Relaxed structures from a DFT study of the aqueous cleavage of the Si-O bond of Si(CH3)2F-OSiH3 (a cluster model of a low-k organosilicate) by HF with H3O⁺; 3 further explicit waters, its parts already together

They can include metastable forms and fragments. Learned potentials proposed many of the starting structures.

The reactants' complex (2 C, 2 F, 19 H, 5 O and 2 Si atoms, charge +1, singlet), relaxed in B3LYP-D4 in a continuum of water:
30
pbc="F F F"
C -0.98 -1.738 1.75
Si -0.152 -1.925 0.12
C -0.299 -3.557 -0.718
F 1.462 -1.667 0.368
O -0.602 -0.687 -0.879
Si -0.558 -0.317 -2.506
F 2.032 2.2 -1.288
O 2.402 0.851 0.837
O -0.006 3.366 -1.005
O -1.356 1.647 0.532
O 0.642 1.716 2.351
H -0.659 -2.541 2.433
H -2.074 -1.802 1.63
H -0.736 -0.769 2.209
H 0.279 -3.579 -1.655
H -1.355 -3.767 -0.955
H 0.073 -4.359 -0.06
H -1.106 1.047 -2.653
H 0.839 -0.376 -2.992
H -1.391 -1.292 -3.248
H 1.107 2.749 -1.163
H 2.19 -0.091 0.65
H 2.29 1.362 -0.029
H 1.652 1.212 1.52
H 0.141 4.193 -0.518
H -0.587 2.796 -0.425
H -1.25 0.785 0.075
H -2.302 1.741 0.723
H 0.486 1.114 3.097
H -0.184 1.689 1.8

The products' complex (2 C, 2 F, 19 H, 5 O and 2 Si atoms, charge +1, singlet), relaxed in B3LYP-D4 in a continuum of water:
30
pbc="F F F"
C -0.649 1.863 -1.494
Si -0.585 0.088 -1.945
C -0.734 -0.384 -3.71
F 0.802 -0.539 -1.354
O 0.474 -1.577 1.896
Si 0.966 -2.91 1.028
F -1.728 -0.71 -1.098
O 1.52 0.767 2.169
O -0.763 1.903 2.293
O -1.973 -0.52 1.719
O 2.7 1.222 -0.069
H -1.607 2.303 -1.815
H 0.168 2.408 -1.993
H -0.547 1.995 -0.406
H -1.698 -0.034 -4.115
H -0.675 -1.477 -3.834
H 0.076 0.082 -4.295
H 1.041 -4.091 1.924
H 2.315 -2.615 0.496
H 0.01 -3.188 -0.068
H 0.643 1.308 2.236
H -0.481 -1.291 1.87
H 1.21 -0.198 2.079
H 1.986 1.007 1.288
H -0.991 2.224 3.18
H -1.33 1.109 2.142
H -2.73 -0.886 2.204
H -2.198 -0.594 0.774
H 2.239 0.622 -0.682
H 2.539 2.113 -0.421
